Relaxed structures: Pmmn Ag3Sn(001) on P42/mnm MgSb2O6(001)

3 cells of Ag3Sn(001) on 4 of MgSb2O6(001), with [100] along [100]; the film is strained by +3.0% and −2.4% in the plane and −0.4% along its normal. The learned potential PET-MAD placed the film on the substrate, for up to three pairs of terminations. DFT then relaxed up to 6 Å on each side of the interface, with the rest of the substrate held and the rest of the film rigid, and the same atoms of each slab alone.

The interface (54 Ag, 16 Mg, 96 O, 32 Sb and 18 Sn atoms), relaxed in r2SCAN+rVV10:
216
Lattice="4.6503 0 0 0 18.6011 0 0 0 46.08" pbc="T T F"
O 1.28 1.277 6.591
O 3.373 3.37 6.587
O 1.28 5.928 6.591
O 3.373 8.02 6.587
O 1.28 10.578 6.591
O 3.373 12.67 6.587
O 1.28 15.228 6.591
O 3.373 17.321 6.587
Sb 0 0 7.027
Sb 0 4.65 7.027
Sb 0 9.3 7.027
Sb 0 13.95 7.027
Mg 2.325 2.324 8.201
Mg 2.325 6.974 8.201
Mg 2.325 11.624 8.201
Mg 2.325 16.275 8.201
O 3.736 0.913 8.503
O 0.914 3.735 8.502
O 3.736 5.564 8.503
O 0.914 8.385 8.502
O 3.736 10.214 8.503
O 0.914 13.035 8.502
O 3.736 14.864 8.503
O 0.914 17.685 8.502
Sb 0.001 -0.002 10.039
O 1.405 1.403 10
O 3.245 3.246 9.999
Sb 0.001 4.649 10.039
O 1.405 6.054 10
O 3.245 7.896 9.999
Sb 0.001 9.299 10.039
O 1.405 10.704 10
O 3.245 12.547 9.999
Sb 0.001 13.949 10.039
O 1.405 15.354 10
O 3.245 17.197 9.999
O 3.729 0.924 11.504
Sb 2.326 2.324 11.498
O 0.923 3.727 11.505
O 3.729 5.574 11.504
Sb 2.326 6.975 11.498
O 0.923 8.378 11.505
O 3.729 10.225 11.504
Sb 2.326 11.625 11.498
O 0.923 13.028 11.505
O 3.729 14.875 11.504
Sb 2.326 16.275 11.498
O 0.923 17.678 11.505
Mg 0 0 13.067
O 1.437 1.437 13.067
O 3.213 3.213 13.067
Mg 0 4.65 13.067
O 1.437 6.087 13.067
O 3.213 7.864 13.067
Mg 0 9.301 13.067
O 1.437 10.737 13.067
O 3.213 12.514 13.067
Mg 0 13.951 13.067
O 1.437 15.388 13.067
O 3.213 17.164 13.067
Sb 2.325 2.325 14.617
Sb 2.325 6.975 14.617
Sb 2.325 11.626 14.617
Sb 2.325 16.276 14.617
O 3.729 0.921 14.652
O 0.921 3.729 14.652
O 3.729 5.571 14.652
O 0.921 8.38 14.652
O 3.729 10.221 14.652
O 0.921 13.03 14.652
O 3.729 14.872 14.652
O 0.921 17.68 14.652
Sb 0 0 16.143
O 1.404 1.404 16.108
O 3.246 3.246 16.108
Sb 0 4.65 16.143
O 1.404 6.055 16.108
O 3.246 7.896 16.108
Sb 0 9.301 16.143
O 1.404 10.705 16.108
O 3.246 12.547 16.108
Sb 0 13.951 16.143
O 1.404 15.355 16.108
O 3.246 17.197 16.108
O 3.762 0.888 17.694
Mg 2.325 2.325 17.694
O 0.888 3.762 17.694
O 3.762 5.539 17.694
Mg 2.325 6.975 17.694
O 0.888 8.412 17.694
O 3.762 10.189 17.694
Mg 2.325 11.626 17.694
O 0.888 13.063 17.694
O 3.762 14.839 17.694
Mg 2.325 16.276 17.694
O 0.888 17.713 17.694
Sb 0.002 0.007 19.25
Sb 4.647 4.647 19.25
Sb 0.003 9.305 19.25
Sb 0.003 13.95 19.245
O 3.237 17.22 19.246
O 1.401 1.403 19.28
O 3.245 3.244 19.288
O 1.394 6.059 19.294
O 3.254 7.896 19.294
O 1.412 10.698 19.282
O 3.244 12.556 19.276
O 1.419 15.339 19.25
O 3.718 0.905 20.742
O 0.916 3.723 20.742
O 3.715 5.56 20.746
O 0.931 8.394 20.749
O 3.741 10.236 20.744
O 0.915 13.021 20.728
O 3.762 14.91 20.725
Sb 2.333 16.287 20.704
O 0.888 17.646 20.737
Sb 2.321 2.312 20.768
Sb 2.324 6.978 20.776
Sb 2.33 11.636 20.76
O 1.481 15.312 22.218
O 1.396 1.363 22.281
O 3.175 3.163 22.349
O 1.412 6.122 22.341
O 3.232 7.85 22.339
O 1.481 10.784 22.349
O 3.232 12.609 22.275
O 3.147 17.176 22.295
Mg 4.632 4.635 22.352
Mg 0.022 9.316 22.363
Mg 0.033 13.97 22.39
Mg 4.602 18.565 22.431
Sb 2.262 2.178 23.846
Sb 2.374 11.792 23.842
Sb 2.275 16.18 23.762
O 0.938 3.712 23.874
Sb 2.332 6.978 23.882
O 3.72 10.283 23.867
O 0.957 13.116 23.945
O 3.683 0.853 23.981
O 3.747 5.487 23.982
O 0.891 8.473 24.038
O 3.943 15.127 24.056
O 0.868 17.561 24.075
Sn 4.507 4.25 25.492
Sn 0.174 9.831 25.484
Sn 4.634 16.433 25.707
Ag 0.231 1.007 25.842
Ag 4.38 13.224 25.795
Ag 4.608 7.062 26.046
Ag 2.47 2.545 26.617
Ag 2.173 11.647 26.612
Ag 2.11 14.81 26.574
Ag 2.497 18.062 26.614
Ag 2.174 5.557 26.745
Ag 2.456 8.643 26.788
Ag 0.07 2.448 28.322
Ag 4.559 11.776 28.301
Ag 4.518 14.831 28.263
Ag 0.096 17.987 28.3
Ag 4.572 5.507 28.401
Ag 0.061 8.707 28.402
Sn 2.377 0.927 29.125
Sn 2.243 13.306 29.092
Ag 2.308 16.404 29.141
Ag 2.31 3.956 29.171
Sn 2.308 7.096 29.217
Ag 2.316 10.279 29.183
Ag 4.635 0.912 30.943
Sn 4.634 4.012 30.929
Ag 4.635 7.113 30.943
Sn 4.634 10.212 30.929
Ag 4.635 13.313 30.943
Sn 4.634 16.413 30.929
Ag 2.31 2.467 31.77
Ag 2.308 5.557 31.767
Ag 2.31 8.667 31.77
Ag 2.308 11.758 31.767
Ag 2.31 14.867 31.77
Ag 2.308 17.958 31.767
Ag 4.634 2.458 33.468
Ag 4.635 5.567 33.468
Ag 4.634 8.658 33.468
Ag 4.635 11.767 33.468
Ag 4.634 14.858 33.468
Ag 4.635 17.967 33.468
Sn 2.309 0.912 34.307
Ag 2.309 4.012 34.294
Sn 2.309 7.112 34.307
Ag 2.309 10.213 34.294
Sn 2.309 13.313 34.307
Ag 2.309 16.413 34.294
Ag 4.633 0.911 36.101
Sn 4.634 4.011 36.065
Ag 4.633 7.112 36.101
Sn 4.634 10.211 36.065
Ag 4.633 13.312 36.101
Sn 4.634 16.412 36.065
Ag 2.311 2.426 36.882
Ag 2.31 5.596 36.882
Ag 2.311 8.626 36.882
Ag 2.31 11.796 36.882
Ag 2.311 14.827 36.882
Ag 2.31 17.996 36.882
Ag 4.637 2.416 38.645
Ag 4.635 5.608 38.644
Ag 4.637 8.616 38.645
Ag 4.635 11.809 38.644
Ag 4.637 14.816 38.645
Ag 4.635 18.009 38.644
Ag 2.311 4.011 39.25
Ag 2.311 10.212 39.25
Ag 2.311 16.412 39.25
Sn 2.309 0.915 39.511
Sn 2.309 7.116 39.511
Sn 2.309 13.316 39.511

The strained slab of Pmmn Ag3Sn(001) alone (54 Ag and 18 Sn atoms), relaxed in r2SCAN+rVV10:
72
Lattice="4.6503 0 0 0 18.6011 0 0 0 26.88" pbc="T T F"
Sn 4.64 4.021 6.531
Sn 4.64 10.219 6.53
Sn 4.64 16.422 6.531
Ag 4.64 0.921 6.84
Ag 4.64 7.12 6.835
Ag 4.64 13.319 6.84
Ag 2.314 2.532 7.431
Ag 2.314 5.513 7.431
Ag 2.314 8.727 7.43
Ag 2.314 11.707 7.433
Ag 2.314 14.932 7.432
Ag 2.314 17.912 7.434
Ag 4.639 2.524 9.175
Ag 4.639 5.521 9.175
Ag 4.639 8.722 9.173
Ag 4.639 11.719 9.176
Ag 4.639 14.923 9.174
Ag 4.639 17.921 9.176
Sn 2.314 0.922 9.934
Sn 2.314 7.122 9.935
Sn 2.314 13.321 9.934
Ag 2.314 4.022 9.982
Ag 2.314 10.219 9.982
Ag 2.314 16.421 9.983
Ag 4.638 0.923 11.765
Sn 4.638 4.022 11.751
Ag 4.638 7.123 11.765
Sn 4.638 10.223 11.751
Ag 4.638 13.324 11.765
Sn 4.638 16.423 11.751
Ag 2.314 2.477 12.592
Ag 2.312 5.568 12.589
Ag 2.314 8.678 12.592
Ag 2.312 11.768 12.589
Ag 2.314 14.878 12.592
Ag 2.312 17.969 12.589
Ag 4.638 2.468 14.29
Ag 4.638 5.577 14.29
Ag 4.638 8.668 14.29
Ag 4.638 11.778 14.29
Ag 4.638 14.869 14.29
Ag 4.638 17.978 14.29
Sn 2.313 0.923 15.129
Ag 2.313 4.023 15.115
Sn 2.313 7.123 15.129
Ag 2.313 10.223 15.115
Sn 2.313 13.323 15.129
Ag 2.313 16.424 15.115
Ag 4.637 0.922 16.923
Sn 4.638 4.022 16.887
Ag 4.637 7.122 16.923
Sn 4.638 10.222 16.887
Ag 4.637 13.322 16.923
Sn 4.638 16.422 16.887
Ag 2.315 2.436 17.704
Ag 2.314 5.606 17.704
Ag 2.315 8.637 17.704
Ag 2.314 11.806 17.704
Ag 2.315 14.837 17.704
Ag 2.314 18.007 17.704
Ag 4.641 2.426 19.467
Ag 4.639 5.619 19.466
Ag 4.641 8.627 19.467
Ag 4.639 11.819 19.466
Ag 4.641 14.827 19.467
Ag 4.639 18.02 19.466
Ag 2.315 4.022 20.072
Ag 2.315 10.223 20.072
Ag 2.315 16.423 20.072
Sn 2.313 0.926 20.332
Sn 2.313 7.126 20.332
Sn 2.313 13.327 20.332
